Relaxed structures: Fm-3m Au(111) on F-43m TaRuSb(110)

11 cells of Au(111) on 3 of TaRuSb(110), with [2-31] along [1-1-2]; the film is strained by +2.9% and −3.5% in the plane and +0.4% along its normal. The learned potential PET-MAD placed the film on the substrate, for up to three pairs of terminations. DFT then relaxed up to 6 Å on each side of the interface, with the rest of the substrate held and the rest of the film rigid, and the same atoms of each slab alone.

The interface (Au55Ru33Sb33Ta33), relaxed in r2SCAN+rVV10:
154
Lattice="4.342 6.1405 0 -8.684 6.1405 0 0 0 48" pbc="T T F"
Sb 0.003 2.966 7.1
Sb -4.339 9.106 7.1
Sb 0.003 9.106 7.1
Ru -6.508 4.646 7.412
Ru -2.166 4.646 7.412
Ru 2.176 4.646 7.412
Ta -8.682 6.138 7.412
Ta -4.34 6.138 7.412
Ta 0.002 6.138 7.412
Ta -2.169 3.086 9.383
Ta 2.173 3.086 9.383
Ta -2.169 9.227 9.383
Ru 0 1.496 9.452
Sb -6.513 6.159 9.507
Sb -2.171 6.159 9.507
Sb 2.171 6.159 9.507
Ru -4.342 7.636 9.452
Ru 0 7.636 9.452
Sb 0 3.068 11.595
Ru -6.513 4.607 11.629
Ru -2.171 4.607 11.629
Ru 2.171 4.607 11.629
Ta -4.34 6.13 11.641
Ta 0.002 6.13 11.641
Sb -4.342 9.208 11.595
Sb 0 9.208 11.595
Ta -4.34 12.27 11.641
Ru 0 1.535 13.78
Ta -2.171 3.07 13.78
Ta 2.171 3.07 13.78
Sb -6.513 6.141 13.78
Sb -2.171 6.141 13.78
Sb 2.171 6.141 13.78
Ru -4.342 7.676 13.78
Ru 0 7.676 13.78
Ta -2.171 9.211 13.78
Ta 0 0 15.951
Sb -4.342 3.07 15.951
Sb 0 3.07 15.951
Ru -6.513 4.605 15.951
Ru -2.171 4.605 15.951
Ru 2.171 4.605 15.951
Ta -4.342 6.141 15.951
Ta 0 6.141 15.951
Sb -4.342 9.211 15.951
Ru 0 1.535 18.122
Ta -2.171 3.07 18.122
Ta 2.171 3.07 18.122
Sb -6.513 6.141 18.122
Sb -2.171 6.141 18.122
Sb 2.171 6.141 18.122
Ru -4.342 7.676 18.122
Ru 0 7.676 18.122
Ta -2.171 9.211 18.122
Ta 0 0 20.293
Sb -4.342 3.07 20.293
Sb 0 3.07 20.293
Ru -6.513 4.605 20.293
Ru -2.171 4.605 20.293
Ru 2.171 4.605 20.293
Ta -4.342 6.141 20.293
Ta 0 6.141 20.293
Sb -4.342 9.211 20.293
Ru 0 1.535 22.464
Ta -2.171 3.07 22.464
Ta 2.171 3.07 22.464
Sb -6.513 6.141 22.464
Sb -2.171 6.141 22.464
Sb 2.171 6.141 22.464
Ru -4.342 7.676 22.464
Ru 0 7.676 22.464
Ta -2.171 9.211 22.464
Ta -0.005 0.006 24.634
Sb -4.333 3.072 24.626
Sb 0.006 3.071 24.636
Ru -6.51 4.606 24.613
Ru -2.164 4.607 24.636
Ru 2.176 4.611 24.644
Ta -4.339 6.144 24.623
Ta 0.004 6.142 24.634
Sb -4.344 9.215 24.627
Sb -6.51 6.172 26.746
Ru 0 1.544 26.823
Ta -2.159 3.105 26.825
Ta 2.165 3.091 26.841
Sb 2.177 6.147 26.811
Sb -2.168 6.172 26.782
Ru -4.346 7.672 26.787
Ru 0.024 7.663 26.791
Ta -2.161 9.219 26.78
Ru -6.492 4.632 28.825
Sb -4.322 3.111 28.876
Ru -2.17 4.729 28.937
Sb -4.298 9.186 28.93
Ta -4.329 12.184 28.921
Sb -0.053 3.034 29.008
Ru 2.187 4.624 28.96
Ta -4.369 6.138 28.969
Ta 0.027 6.131 28.984
Au -1.813 6.68 30.97
Au -6.758 6.19 31.076
Au -0.866 1.184 31.155
Au 1.629 2.819 31.247
Au -4.436 7.743 31.238
Au 0.595 8.172 31.232
Au -2.081 9.488 31.331
Au 1.208 5.551 31.439
Au -4.754 10.703 31.423
Au -1.318 3.931 31.461
Au -4 4.885 31.468
Au 0.864 1.249 33.606
Au -2.717 7.939 33.638
Au -1.942 2.347 33.69
Au 0.458 4.012 33.736
Au -5.092 6.286 33.686
Au 0.031 6.816 33.698
Au -5.465 9.06 33.694
Au -3.079 10.752 33.717
Au -4.701 3.442 33.75
Au -2.311 5.182 33.764
Au 2.857 5.74 33.768
Au -0.255 2.512 36.077
Au -3.018 3.629 36.077
Au 2.113 4.187 36.077
Au -5.781 4.745 36.077
Au -0.65 5.303 36.077
Au -3.413 6.42 36.077
Au 1.718 6.978 36.077
Au -6.176 7.536 36.077
Au -1.045 8.094 36.077
Au -3.808 9.211 36.077
Au -4.203 12.002 36.077
Au -0.924 1.019 38.457
Au 1.444 2.694 38.457
Au -1.319 3.81 38.457
Au -4.082 4.927 38.457
Au 1.05 5.485 38.457
Au -6.845 6.043 38.457
Au -1.714 6.602 38.457
Au -4.477 7.718 38.457
Au 0.655 8.276 38.457
Au -2.108 9.393 38.457
Au -4.872 10.509 38.457
Au 0.772 1.192 40.897
Au -1.991 2.309 40.897
Au -4.754 3.425 40.897
Au 0.378 3.984 40.897
Au -2.386 5.1 40.897
Au 2.746 5.658 40.897
Au -5.149 6.216 40.897
Au -0.017 6.775 40.897
Au -2.78 7.891 40.897
Au -5.543 9.008 40.897
Au -3.175 10.682 40.897

The strained slab of Fm-3m Au(111) alone (Au55), relaxed in r2SCAN+rVV10:
55
Lattice="4.342 6.1405 0 -8.684 6.1405 0 0 0 23.04" pbc="T T F"
Au -0.806 1.085 6.704
Au 1.562 2.76 6.7
Au -1.203 3.877 6.704
Au -3.967 4.993 6.698
Au 1.169 5.551 6.704
Au -6.729 6.109 6.699
Au -1.599 6.668 6.701
Au -4.361 7.782 6.698
Au 0.769 8.343 6.704
Au -1.995 9.458 6.697
Au -4.755 10.575 6.696
Au 0.861 1.226 9.142
Au -1.903 2.342 9.142
Au -4.668 3.459 9.14
Au 0.466 4.017 9.141
Au -2.299 5.133 9.141
Au 2.835 5.691 9.142
Au -5.061 6.251 9.14
Au 0.07 6.808 9.142
Au -2.693 7.925 9.142
Au -5.454 9.041 9.14
Au -3.086 10.716 9.14
Au -0.22 2.491 11.524
Au -2.983 3.607 11.524
Au 2.148 4.165 11.524
Au -5.746 4.723 11.524
Au -0.615 5.282 11.524
Au -3.378 6.398 11.524
Au 1.754 6.956 11.524
Au -6.141 7.515 11.524
Au -1.01 8.073 11.524
Au -3.773 9.189 11.524
Au -4.167 11.98 11.524
Au -0.889 0.998 13.904
Au 1.479 2.672 13.904
Au -1.284 3.789 13.904
Au -4.047 4.905 13.904
Au 1.085 5.463 13.904
Au -6.81 6.022 13.904
Au -1.679 6.58 13.904
Au -4.442 7.697 13.904
Au 0.69 8.255 13.904
Au -2.073 9.371 13.904
Au -4.836 10.488 13.904
Au 0.808 1.171 16.344
Au -1.956 2.287 16.344
Au -4.719 3.404 16.344
Au 0.413 3.962 16.344
Au -2.35 5.078 16.344
Au 2.781 5.637 16.344
Au -5.114 6.195 16.344
Au 0.018 6.753 16.344
Au -2.745 7.87 16.344
Au -5.508 8.986 16.344
Au -3.14 10.661 16.344
